Relaxed structures from a DFT study of the aqueous cleavage of the Si-N bond of SiF-NH at a corner of the cage Si4(NH)6, whose other corners bear H (a cluster model of silicon nitride) by F⁻; 3 further explicit waters

They can include metastable forms and fragments. Learned potentials proposed many of the starting structures.

The reactants' complex (2 F, 15 H, 6 N, 3 O and 4 Si atoms, charge -1, singlet), relaxed in B3LYP-D4 in a continuum of water:
30
pbc="F F F"
F -1.446 0.13 2.398
Si -1.148 -0.167 0.842
N -2.599 -0.572 0.011
Si -2.351 -0.892 -1.705
N -1.182 -2.176 -1.805
Si 0.33 -1.875 -0.986
N 0.969 -0.413 -1.687
Si -0.093 0.982 -1.605
N -1.566 0.508 -2.391
N -0.396 1.184 0.099
N -0.038 -1.491 0.693
F 1.974 1.917 1.635
O 0.232 2.525 3.484
O 3.275 0.952 -0.468
O 2.155 -0.616 2.423
H -3.396 0.04 0.208
H -3.63 -1.196 -2.366
H -1.577 -3.108 -1.657
H 1.238 -3.028 -1.086
H 1.345 -0.582 -2.626
H 0.514 2.174 -2.219
H -2.2 1.271 -2.638
H 0.429 1.532 0.618
H -0.323 -2.332 1.207
H 0.906 2.307 2.784
H 2.14 0.343 2.183
H 2.835 1.352 0.324
H 2.578 0.38 -0.856
H 1.484 -1.002 1.819
H -0.455 1.851 3.369

The products' complex (2 F, 15 H, 6 N, 3 O and 4 Si atoms, charge -1, singlet), relaxed in B3LYP-D4 in a continuum of water:
30
pbc="F F F"
F 0.35 2.674 1.181
Si -0.055 1.053 1.705
N -1.348 0.971 0.527
Si -1.058 1.248 -1.155
N 0.663 1.413 -1.392
Si 1.602 0.195 -0.612
N 0.847 -1.287 -1.104
Si -0.537 -1.558 -2.099
N -1.547 -0.164 -2.037
N -1.35 -2.955 -1.446
N 1.503 0.431 1.114
F -0.502 -0.508 2.378
O -1.911 -2.606 1.319
O 3.327 2.464 1.761
O -0.197 1.637 3.281
H -2.023 0.228 0.697
H -1.749 2.427 -1.722
H 1.035 2.361 -1.338
H 3.027 0.237 -1.014
H 1.143 -2.11 -0.577
H -0.172 -1.803 -3.521
H -2.153 -0.009 -2.844
H -2.269 -3.141 -1.854
H 1.819 -0.387 1.64
H 2.698 1.725 1.528
H -0.82 -3.829 -1.477
H 2.76 3.249 1.741
H -1.694 -2.693 0.356
H -1.379 -1.849 1.637
H -0.007 2.584 3.327

An intermediate (2 F, 15 H, 6 N, 3 O and 4 Si atoms, charge -1, singlet), relaxed in B3LYP-D4 in a continuum of water:
30
pbc="F F F"
F 0.044 1.522 2.459
Si -0.252 1.214 0.728
N -1.796 0.461 1.141
Si -2.073 -1.141 0.556
N -0.615 -2.07 0.942
Si 0.855 -1.513 0.162
N 0.545 -1.421 -1.544
Si -0.807 -0.387 -1.924
N -2.226 -1.064 -1.176
N -0.521 1.109 -1.107
N 1.142 0.108 0.735
F -0.121 2.861 0.572
O 3.289 1.175 -0.798
O 1.459 2.421 -2.514
O -0.121 -1.082 3.666
H -2.005 0.528 2.139
H -3.241 -1.79 1.183
H -0.749 -3.084 0.876
H 1.992 -2.399 0.479
H 1.376 -1.277 -2.122
H -0.969 -0.243 -3.386
H -2.592 -1.918 -1.603
H -1.275 1.77 -1.325
H 1.573 0.095 1.662
H 0.74 1.958 -1.979
H 2.568 0.783 -0.243
H 2.782 1.684 -1.468
H 1.338 3.365 -2.335
H -0.044 -0.14 3.419
H -0.294 -1.527 2.803

An intermediate (2 F, 15 H, 6 N, 3 O and 4 Si atoms, charge -1, singlet), relaxed in B3LYP-D4 in a continuum of water:
30
pbc="F F F"
F 0.003 1.922 2.981
Si -0.423 1.304 1.45
N -1.837 0.471 2.042
Si -2.027 -1.22 1.714
N -0.464 -1.98 1.944
Si 0.841 -1.383 0.951
N 0.324 -1.534 -0.701
Si -1.199 -0.795 -1.029
N -2.438 -1.358 0.022
N -0.973 0.889 -0.459
N 1.021 0.318 1.315
F -0.465 2.857 0.9
O 2.784 1.707 -0.526
O 0.9 1.674 -2.359
O 1.85 -0.579 -3.196
H -1.997 0.677 3.03
H -3.051 -1.849 2.567
H -0.512 -3.002 1.979
H 2.105 -2.098 1.208
H 1.028 -1.359 -1.431
H -1.559 -0.85 -2.456
H -2.908 -2.223 -0.252
H -1.835 1.43 -0.588
H 1.593 0.447 2.154
H -0.266 1.326 -1.113
H 2.27 1.205 0.145
H 2.116 1.778 -1.278
H 0.814 2.398 -2.995
H 1.493 0.34 -2.918
H 2.811 -0.514 -3.1

A reactant or product on its own (1 F, 9 H, 6 N and 4 Si atoms, singlet), relaxed in B3LYP-D4 in a continuum of water:
20
pbc="F F F"
F -3.182 -0.914 0.472
Si -1.645 -0.491 0.247
N -1.449 1.211 0.435
Si 0.21 1.754 0.181
N 0.699 1.218 -1.409
Si 0.542 -0.492 -1.682
N 1.494 -1.268 -0.445
Si 1.072 -0.87 1.192
N 1.202 0.872 1.303
N -0.619 -1.3 1.371
N -1.114 -0.94 -1.33
H -2.144 1.78 -0.058
H 0.301 3.217 0.324
H 0.364 1.815 -2.169
H 0.946 -0.889 -3.042
H 2.503 -1.236 -0.612
H 1.91 -1.532 2.207
H 1.172 1.246 2.256
H -0.931 -1.275 2.346
H -1.331 -1.907 -1.588

A reactant or product on its own (2 F, 10 H, 6 N and 4 Si atoms, singlet), relaxed in B3LYP-D4 in a continuum of water:
22
pbc="F F F"
N -0.805 0.915 -2.958
Si 0.239 1.355 -1.673
N 1.253 0.01 -1.275
Si 1.692 -0.669 0.244
N 1.34 0.571 1.396
Si -0.296 1.133 1.376
N -0.527 1.811 -0.185
N -1.274 -0.295 1.669
Si -0.864 -1.905 1.353
F -1.978 -2.599 0.406
F -1.015 -2.836 2.667
N 0.69 -2.033 0.698
H -1.122 1.623 -3.619
H -1.504 0.182 -2.845
H 0.994 2.51 -2.223
H 1.508 -0.552 -2.089
H 3.09 -1.137 0.255
H 1.708 0.383 2.331
H -0.609 2.123 2.424
H -1.273 2.502 -0.277
H -2.259 -0.127 1.89
H 1.011 -2.967 0.437
